Relaxed structures from a DFT study of the asymmetric 25.9° tilt grain boundary about [111], (-9 16 -7)/(-1 1 0) in fcc Ir

They can include metastable forms and reference structures, such as a clean host or a free molecule. Learned potentials proposed many of the starting structures, and made any amorphous part.

A form of the boundary (Ir304), relaxed in r2SCAN:
304
Lattice="6.6597 0 -0.0042 -2.2199 21.8915 -0.004 -3.1182 -4.1723 30.4369" pbc="T T T"
Ir 4.432 6.172 0.057
Ir 0.001 18.458 0.141
Ir 4.438 8.879 0.233
Ir 4.441 11.607 0.432
Ir -0.004 21.19 0.355
Ir 2.225 2.025 0.539
Ir 4.442 14.308 0.63
Ir 2.218 4.745 0.724
Ir 4.451 17.027 0.82
Ir 2.209 7.467 0.932
Ir 4.442 19.762 1.018
Ir 2.223 10.174 1.127
Ir -0.002 0.604 1.235
Ir 2.218 12.899 1.308
Ir 0.005 3.314 1.428
Ir 2.226 15.617 1.524
Ir 0 6.034 1.632
Ir 2.229 18.342 1.706
Ir -0.012 8.768 1.827
Ir 2.233 21.069 1.901
Ir -0.005 11.474 2.013
Ir 4.443 1.901 2.112
Ir 0 14.195 2.203
Ir 4.441 4.617 2.266
Ir 0.002 16.918 2.384
Ir 4.431 7.352 2.491
Ir 0.018 19.634 2.574
Ir 4.427 10.072 2.698
Ir 2.228 0.499 2.768
Ir 4.434 12.775 2.891
Ir 2.224 3.207 2.986
Ir 4.443 15.493 3.08
Ir 2.206 5.937 3.169
Ir -2.212 18.214 3.252
Ir 2.204 8.661 3.38
Ir -2.201 20.941 3.467
Ir 2.211 11.379 3.559
Ir 0.017 1.787 3.699
Ir 2.221 14.07 3.761
Ir -0.004 4.524 3.874
Ir 2.231 16.807 3.931
Ir -0.013 7.212 4.079
Ir 2.244 19.54 4.147
Ir 4.467 0.375 4.346
Ir -0.02 9.956 4.261
Ir -0.004 12.648 4.458
Ir 4.456 3.105 4.566
Ir 0.009 15.392 4.625
Ir 4.409 5.805 4.693
Ir 0.022 18.086 4.799
Ir 4.414 8.528 4.916
Ir 0.001 20.882 4.952
Ir 4.431 11.244 5.16
Ir 2.255 1.69 5.275
Ir 4.442 13.968 5.325
Ir 2.251 4.422 5.381
Ir -2.19 16.676 5.521
Ir 2.197 7.13 5.614
Ir -2.17 19.378 5.685
Ir 2.188 9.859 5.793
Ir 0.055 0.31 6.016
Ir 2.201 12.515 6.043
Ir 0.034 3.011 6.092
Ir 2.185 15.317 6.175
Ir 2.245 17.976 6.367
Ir -0.072 8.422 6.485
Ir 2.367 20.723 6.603
Ir 0.137 5.689 6.651
Ir 4.443 1.63 6.753
Ir -0.041 11.101 6.803
Ir 0.035 13.854 6.808
Ir 4.485 4.313 6.969
Ir 4.521 6.964 7.031
Ir 0.191 19.367 7.055
Ir -0.003 16.668 7.277
Ir 2.365 0.045 7.385
Ir 4.341 9.731 7.483
Ir 4.443 12.423 7.575
Ir 1.844 3.831 7.826
Ir -2.198 15.173 7.756
Ir 2.019 8.46 7.941
Ir -2.353 17.802 7.919
Ir -2.019 20.424 8.136
Ir 2.288 13.787 8.31
Ir 2.222 11.101 8.457
Ir -0.909 0.673 8.637
Ir 2.288 16.361 8.654
Ir -0.461 4.608 9.049
Ir -0.2 9.403 9.042
Ir 3.935 2.971 9.138
Ir 1.727 6.127 9.064
Ir 1.723 20.266 9.115
Ir 1.647 1.53 9.196
Ir -0.524 13.821 9.236
Ir 4.036 7.653 9.284
Ir -0.43 18.572 9.33
Ir 4 10.075 10.346
Ir 3.94 14.779 10.345
Ir 1.725 -0.888 10.433
Ir -0.406 16.227 10.401
Ir -2.705 19.343 10.419
Ir 3.936 0.663 10.498
Ir -0.472 2.285 10.512
Ir 1.752 3.793 10.493
Ir 3.991 5.33 10.477
Ir -0.426 6.917 10.469
Ir 1.798 8.429 10.516
Ir -0.488 11.587 10.469
Ir 1.695 13.021 10.543
Ir 1.751 17.888 10.54
Ir -0.484 -0.127 11.783
Ir 3.961 3.004 11.847
Ir -0.465 4.586 11.802
Ir 1.781 6.132 11.843
Ir -0.431 9.247 11.768
Ir 1.797 10.782 11.807
Ir 3.983 12.37 11.768
Ir -0.454 13.928 11.829
Ir 1.781 15.481 11.773
Ir -2.669 17.042 11.796
Ir 1.773 20.222 11.799
Ir 1.729 1.432 11.852
Ir 4.023 7.68 11.864
Ir -0.453 18.616 11.888
Ir 3.991 10.036 13.119
Ir -2.679 14.725 13.121
Ir -2.688 19.407 13.144
Ir 1.741 -0.912 13.167
Ir 3.954 0.647 13.211
Ir -0.479 2.215 13.2
Ir 1.743 3.793 13.208
Ir 3.983 5.351 13.215
Ir -0.445 6.904 13.217
Ir 1.772 8.468 13.208
Ir -0.448 11.574 13.166
Ir 1.776 13.157 13.175
Ir -0.453 16.266 13.158
Ir 1.77 17.842 13.202
Ir -0.473 -0.129 14.533
Ir -0.469 4.561 14.54
Ir -0.461 9.251 14.517
Ir 1.767 10.8 14.535
Ir -2.677 12.375 14.523
Ir -0.46 13.937 14.535
Ir 1.767 15.486 14.524
Ir -2.673 17.066 14.534
Ir 3.983 -1.703 14.551
Ir 1.748 1.435 14.561
Ir 3.971 2.996 14.562
Ir 1.758 6.116 14.569
Ir 3.976 7.694 14.573
Ir -0.459 18.632 14.563
Ir 1.762 -0.92 15.871
Ir 3.975 0.646 15.9
Ir -0.464 2.225 15.91
Ir 1.763 3.775 15.899
Ir 3.98 5.337 15.911
Ir -0.464 6.912 15.899
Ir 1.764 8.461 15.917
Ir -2.674 10.018 15.86
Ir -0.456 11.596 15.865
Ir 1.771 13.151 15.894
Ir -2.668 14.716 15.872
Ir -0.446 16.277 15.873
Ir 1.776 17.84 15.901
Ir -2.681 19.415 15.883
Ir -0.467 -0.131 17.232
Ir -0.47 9.244 17.225
Ir 1.748 10.808 17.217
Ir -2.68 12.361 17.219
Ir -0.441 13.919 17.226
Ir 1.782 15.496 17.234
Ir -2.651 17.064 17.223
Ir 3.99 -1.696 17.29
Ir 1.755 1.445 17.276
Ir 3.982 2.987 17.313
Ir -0.474 4.554 17.259
Ir 1.751 6.137 17.268
Ir -2.688 7.676 17.315
Ir -0.438 18.624 17.267
Ir 1.755 -0.904 18.546
Ir -0.47 -2.511 18.635
Ir 3.971 0.67 18.638
Ir 1.757 3.783 18.605
Ir -0.495 6.93 18.627
Ir -2.72 10.032 18.57
Ir -0.478 11.58 18.591
Ir 1.767 13.125 18.631
Ir -2.658 14.707 18.587
Ir -0.427 16.279 18.582
Ir -0.479 2.231 18.661
Ir -2.681 5.342 18.666
Ir 1.734 8.465 18.666
Ir 1.786 17.838 18.651
Ir -0.448 -0.177 19.894
Ir -0.392 4.691 19.891
Ir -0.495 9.283 19.918
Ir -0.449 13.919 19.941
Ir 1.774 15.427 19.922
Ir -2.634 17.049 19.936
Ir 4.008 -1.631 20.015
Ir 1.708 1.485 20.033
Ir 1.791 6.124 19.965
Ir 1.728 10.795 19.965
Ir -2.688 12.382 19.957
Ir -0.422 18.599 20.001
Ir 4.022 2.933 20.085
Ir -2.698 7.636 20.088
Ir 1.733 -0.86 21.104
Ir 1.827 3.891 21.197
Ir -2.733 10.058 21.15
Ir -0.345 16.181 21.238
Ir -0.42 -2.554 21.319
Ir -2.632 14.741 21.296
Ir 1.502 8.309 21.392
Ir -0.424 11.584 21.37
Ir 1.763 13.104 21.385
Ir -0.985 1.351 21.779
Ir 2.211 17.038 21.797
Ir -0.919 6.611 21.977
Ir -0.986 3.924 22.124
Ir 3.322 -2.713 22.298
Ir 3.655 -0.091 22.515
Ir -0.716 9.251 22.493
Ir -0.542 13.881 22.608
Ir 3.501 2.539 22.678
Ir -3.14 5.288 22.859
Ir -3.038 7.981 22.951
Ir -1.062 17.667 23.049
Ir 1.305 1.044 23.157
Ir 1.112 -1.655 23.379
Ir -3.218 10.748 23.403
Ir -3.182 13.398 23.465
Ir 1.267 3.858 23.626
Ir 1.343 6.611 23.631
Ir -3.14 16.082 23.68
Ir -1.064 -3.012 23.831
Ir 1.166 12.023 23.783
Ir 1.375 9.29 23.949
Ir -0.942 -0.264 24.067
Ir -0.883 2.394 24.259
Ir 1.268 14.701 24.342
Ir -0.899 5.196 24.39
Ir 1.248 17.402 24.418
Ir -0.885 7.853 24.641
Ir 3.472 -1.666 24.749
Ir -0.894 10.582 24.82
Ir 3.493 1.035 24.913
Ir -3.139 3.744 25.109
Ir -0.949 13.29 25.053
Ir -0.952 16.022 25.158
Ir -3.129 6.468 25.274
Ir 1.301 -3.17 25.482
Ir -3.112 9.184 25.518
Ir 1.281 -0.374 25.635
Ir -3.106 11.906 25.741
Ir 1.293 2.32 25.809
Ir -3.153 14.607 25.867
Ir 1.307 5.063 25.976
Ir -3.165 17.337 26.088
Ir 1.322 7.756 26.173
Ir -0.941 -1.828 26.287
Ir 1.316 10.5 26.355
Ir -0.929 0.905 26.502
Ir 1.306 13.188 26.56
Ir -0.918 3.642 26.673
Ir 1.286 15.925 26.735
Ir -0.908 6.332 26.875
Ir 3.503 -3.229 26.967
Ir -0.901 9.05 27.054
Ir 3.515 -0.503 27.182
Ir -0.903 11.775 27.265
Ir -3.141 2.219 27.354
Ir -0.921 14.505 27.448
Ir -3.132 4.937 27.543
Ir -3.124 7.64 27.736
Ir -0.925 17.213 27.666
Ir 1.284 -1.922 27.86
Ir -3.129 10.36 27.942
Ir 1.301 0.794 28.05
Ir 1.303 3.517 28.231
Ir -3.139 13.095 28.168
Ir -3.141 15.811 28.322
Ir 1.308 6.238 28.421
Ir -0.93 -3.357 28.532
Ir 1.314 8.944 28.607
Ir -0.927 -0.63 28.728
Ir 1.303 11.678 28.802
Ir -0.924 2.095 28.91
Ir 1.297 14.398 29.006
Ir -0.915 4.813 29.126
Ir 1.304 17.108 29.199
Ir -0.921 7.538 29.307
Ir -3.139 -2.051 29.416
Ir -0.906 10.245 29.502
Ir -3.149 0.684 29.614
Ir -0.915 12.966 29.71
Ir -3.139 3.403 29.804
Ir -0.923 15.686 29.895
Ir -3.139 6.105 30.002
Ir 1.306 -3.478 30.079
Ir -3.135 8.833 30.2
Ir 1.301 -0.747 30.293
Ir -3.13 11.54 30.377

A form of the boundary (Ir304), relaxed in r2SCAN:
304
Lattice="6.6597 0 -0.0032 -2.2199 21.8915 -0.0007 -3.0871 -3.9968 30.4335" pbc="T T T"
Ir 4.43 6.17 0.048
Ir 4.439 8.876 0.225
Ir 0.003 18.457 0.151
Ir 4.441 11.606 0.432
Ir -0.003 21.19 0.357
Ir 2.226 2.025 0.532
Ir 4.442 14.313 0.64
Ir 2.216 4.744 0.715
Ir 4.452 17.031 0.829
Ir 2.208 7.464 0.926
Ir 4.443 19.763 1.025
Ir 2.225 10.171 1.118
Ir -0.001 0.602 1.235
Ir 2.219 12.902 1.31
Ir 0.005 3.314 1.419
Ir 2.227 15.616 1.544
Ir -0.003 6.032 1.623
Ir 2.23 18.339 1.716
Ir -0.014 8.762 1.815
Ir 2.232 21.069 1.908
Ir -0.002 11.47 2.012
Ir 4.442 1.902 2.108
Ir -0.001 14.195 2.212
Ir 4.44 4.615 2.258
Ir 0 16.916 2.399
Ir 4.431 7.35 2.48
Ir 0.018 19.634 2.582
Ir 4.424 10.072 2.689
Ir 2.228 0.5 2.767
Ir 4.436 12.777 2.889
Ir 2.224 3.205 2.98
Ir 4.445 15.497 3.091
Ir 2.208 5.933 3.157
Ir -2.213 18.214 3.265
Ir 2.2 8.654 3.361
Ir 2.212 11.378 3.544
Ir -2.2 20.941 3.473
Ir 0.016 1.789 3.695
Ir 2.223 14.073 3.77
Ir -0.001 4.521 3.863
Ir 2.235 16.807 3.953
Ir -0.016 7.209 4.068
Ir 2.241 19.54 4.157
Ir 4.469 0.38 4.348
Ir -0.023 9.95 4.253
Ir -0.003 12.637 4.458
Ir 4.455 3.108 4.561
Ir 0.01 15.389 4.636
Ir 4.407 5.814 4.685
Ir 0.02 18.085 4.813
Ir 4.412 8.525 4.909
Ir 0.002 20.894 4.961
Ir 4.434 11.24 5.161
Ir 2.257 1.695 5.273
Ir 4.446 13.97 5.329
Ir 2.251 4.423 5.37
Ir -2.187 16.681 5.547
Ir 2.181 7.141 5.618
Ir 2.204 9.852 5.745
Ir -2.172 19.376 5.698
Ir 0.056 0.32 6.017
Ir 2.21 12.505 6.018
Ir 0.036 3.018 6.087
Ir 2.17 15.315 6.209
Ir 2.241 17.977 6.379
Ir -0.074 8.419 6.462
Ir 0.118 5.702 6.613
Ir 2.364 20.736 6.598
Ir 4.446 1.644 6.761
Ir -0.002 11.092 6.805
Ir 0.047 13.835 6.812
Ir 4.486 4.328 6.952
Ir 4.494 6.97 7.039
Ir 0.197 19.378 7.056
Ir -0.017 16.677 7.334
Ir 2.363 0.061 7.397
Ir 4.255 9.819 7.503
Ir 4.496 12.448 7.552
Ir 1.835 3.891 7.82
Ir -2.23 15.161 7.752
Ir 1.997 8.526 7.932
Ir -2.383 17.802 7.97
Ir -2.027 20.446 8.123
Ir 2.302 13.703 8.3
Ir -0.88 0.714 8.646
Ir 2.273 16.309 8.711
Ir -0.46 4.687 9.035
Ir 1.735 6.2 9.038
Ir -0.293 9.403 9.043
Ir 1.848 11.038 8.956
Ir 3.941 3.042 9.131
Ir 1.731 20.331 9.117
Ir 1.662 1.605 9.182
Ir -0.483 13.938 9.238
Ir 4.077 7.782 9.267
Ir -0.431 18.635 9.331
Ir 4.065 10.182 10.347
Ir 1.738 -0.815 10.419
Ir -0.421 11.677 10.433
Ir -2.691 14.842 10.368
Ir -0.383 16.314 10.418
Ir -2.699 19.413 10.42
Ir 3.948 0.74 10.488
Ir -0.459 2.364 10.496
Ir 1.768 3.882 10.48
Ir 4.002 5.424 10.455
Ir -0.408 6.993 10.466
Ir 1.827 8.539 10.494
Ir 1.766 17.968 10.533
Ir 1.728 13.186 10.607
Ir -0.468 -0.045 11.771
Ir 1.743 1.514 11.84
Ir 3.975 3.092 11.833
Ir -0.451 4.671 11.784
Ir 1.793 6.226 11.829
Ir -0.415 9.333 11.779
Ir 1.822 10.887 11.779
Ir 4.018 12.465 11.795
Ir -0.445 14.021 11.845
Ir 1.807 15.583 11.785
Ir -2.648 17.126 11.803
Ir 1.788 20.306 11.799
Ir 4.031 7.767 11.858
Ir -0.433 18.699 11.89
Ir 4.006 10.13 13.126
Ir -2.658 14.813 13.137
Ir -2.667 19.492 13.142
Ir 1.757 -0.826 13.162
Ir 3.969 0.74 13.201
Ir -0.463 2.3 13.185
Ir 1.757 3.879 13.194
Ir 3.997 5.445 13.197
Ir -0.431 6.995 13.199
Ir 1.789 8.566 13.196
Ir -0.429 11.663 13.17
Ir 1.79 13.25 13.209
Ir -0.432 16.353 13.171
Ir 1.787 17.939 13.21
Ir 4 -1.612 14.549
Ir -0.458 -0.042 14.525
Ir 1.766 1.524 14.544
Ir 3.984 3.089 14.548
Ir -0.456 4.651 14.518
Ir -0.443 9.338 14.517
Ir 1.788 10.891 14.535
Ir -2.654 12.464 14.537
Ir -0.436 14.024 14.55
Ir 1.787 15.58 14.539
Ir -2.654 17.156 14.541
Ir 1.771 6.212 14.555
Ir 3.995 7.786 14.567
Ir -0.44 18.719 14.565
Ir 1.778 -0.827 15.866
Ir 3.992 0.736 15.891
Ir -0.449 2.312 15.893
Ir 1.774 3.869 15.882
Ir 3.992 5.429 15.895
Ir -0.45 7.001 15.897
Ir 1.781 8.554 15.915
Ir -2.657 10.106 15.864
Ir -0.433 11.68 15.876
Ir 1.794 13.241 15.914
Ir -2.646 14.803 15.884
Ir -0.428 16.369 15.887
Ir 1.796 17.934 15.906
Ir -2.662 19.504 15.882
Ir -0.449 -0.046 17.222
Ir -0.452 4.642 17.223
Ir -0.451 9.326 17.235
Ir 1.769 10.897 17.233
Ir -2.659 12.447 17.235
Ir -0.419 14.013 17.238
Ir 1.801 15.592 17.246
Ir -2.631 17.153 17.231
Ir 4.005 -1.6 17.29
Ir 1.77 1.539 17.261
Ir 3.996 3.079 17.295
Ir 1.767 6.229 17.262
Ir -2.668 7.762 17.306
Ir -0.419 18.718 17.27
Ir 1.771 -0.807 18.542
Ir -0.45 -2.414 18.633
Ir 3.986 0.767 18.629
Ir -0.469 2.309 18.647
Ir 1.783 3.871 18.587
Ir -2.68 5.427 18.637
Ir -2.693 10.126 18.574
Ir -0.455 11.666 18.603
Ir 1.789 13.221 18.648
Ir -2.637 14.8 18.599
Ir -0.405 16.378 18.591
Ir -0.484 7.005 18.653
Ir 1.753 8.559 18.653
Ir 1.806 17.937 18.66
Ir -0.39 4.707 19.825
Ir -0.428 -0.076 19.899
Ir -0.489 9.353 19.938
Ir 1.797 15.528 19.935
Ir -2.61 17.152 19.944
Ir 4.037 -1.521 20.012
Ir 1.721 1.578 20.013
Ir 1.759 6.215 19.998
Ir 1.746 10.899 19.965
Ir -2.664 12.468 19.976
Ir -0.43 14.01 19.952
Ir -0.4 18.707 20.012
Ir 4.029 3.05 20.064
Ir -2.727 7.71 20.084
Ir 1.769 -0.743 21.101
Ir 1.821 3.954 21.194
Ir -2.739 10.11 21.164
Ir -0.324 16.287 21.249
Ir -0.393 -2.439 21.315
Ir -2.603 14.85 21.301
Ir 1.631 8.489 21.389
Ir -0.397 11.692 21.394
Ir 1.798 13.205 21.396
Ir -0.51 6.854 21.476
Ir -0.935 1.584 21.721
Ir 2.218 17.178 21.786
Ir -0.964 4.189 22.132
Ir 3.365 -2.553 22.309
Ir 3.721 0.09 22.461
Ir -0.659 9.366 22.499
Ir -0.497 14.001 22.612
Ir 3.568 2.731 22.68
Ir -3.158 5.445 22.88
Ir -2.917 8.073 22.929
Ir -1.025 17.831 23.035
Ir 1.355 1.216 23.098
Ir 1.141 -1.486 23.376
Ir -3.156 10.922 23.393
Ir -3.148 13.564 23.48
Ir 1.291 4.058 23.62
Ir 1.34 6.8 23.627
Ir -3.108 16.248 23.671
Ir -1.026 -2.843 23.834
Ir 1.22 12.19 23.819
Ir 1.412 9.473 23.97
Ir -0.903 -0.085 24.053
Ir -0.832 2.577 24.222
Ir 1.302 14.874 24.344
Ir -0.872 5.387 24.414
Ir 1.282 17.572 24.414
Ir 3.51 -1.484 24.734
Ir -0.866 8.04 24.687
Ir -0.843 10.752 24.814
Ir 3.525 1.211 24.885
Ir -3.108 3.922 25.103
Ir -0.913 13.469 25.061
Ir -0.919 16.197 25.159
Ir -3.096 6.652 25.27
Ir 1.336 -3.002 25.471
Ir -3.074 9.367 25.523
Ir 1.318 -0.193 25.619
Ir -3.069 12.078 25.747
Ir 1.328 2.503 25.795
Ir -3.117 14.784 25.871
Ir 1.341 5.255 25.974
Ir -3.131 17.512 26.084
Ir 1.361 7.942 26.179
Ir -0.903 -1.648 26.275
Ir 1.354 10.683 26.363
Ir -0.897 1.085 26.478
Ir 1.339 13.371 26.569
Ir -0.885 3.819 26.661
Ir 1.322 16.103 26.737
Ir -0.874 6.514 26.887
Ir 3.538 -3.049 26.958
Ir -0.862 9.238 27.071
Ir 3.551 -0.321 27.166
Ir -3.107 2.395 27.341
Ir -0.87 11.959 27.275
Ir -3.098 5.115 27.542
Ir -0.886 14.687 27.451
Ir -3.086 7.82 27.742
Ir -0.89 17.393 27.665
Ir 1.32 -1.742 27.849
Ir 1.338 0.976 28.033
Ir -3.093 10.542 27.951
Ir 1.339 3.697 28.22
Ir -3.102 13.277 28.174
Ir -3.104 15.99 28.324
Ir 1.34 6.422 28.42
Ir -0.894 -3.177 28.524
Ir 1.352 9.13 28.617
Ir -0.892 -0.447 28.715
Ir 1.341 11.86 28.809
Ir -0.889 2.276 28.888
Ir 1.333 14.578 29.013
Ir -0.881 4.99 29.122
Ir 1.339 17.29 29.197
Ir -0.887 7.721 29.314
Ir -3.105 -1.871 29.407
Ir -0.87 10.428 29.506
Ir -3.114 0.861 29.602
Ir -0.878 13.148 29.717
Ir -3.104 3.579 29.792
Ir -0.888 15.867 29.9
Ir -3.103 6.286 30
Ir 1.341 -3.297 30.074
Ir -3.101 9.016 30.207
Ir 1.335 -0.565 30.281
Ir -3.092 11.722 30.384
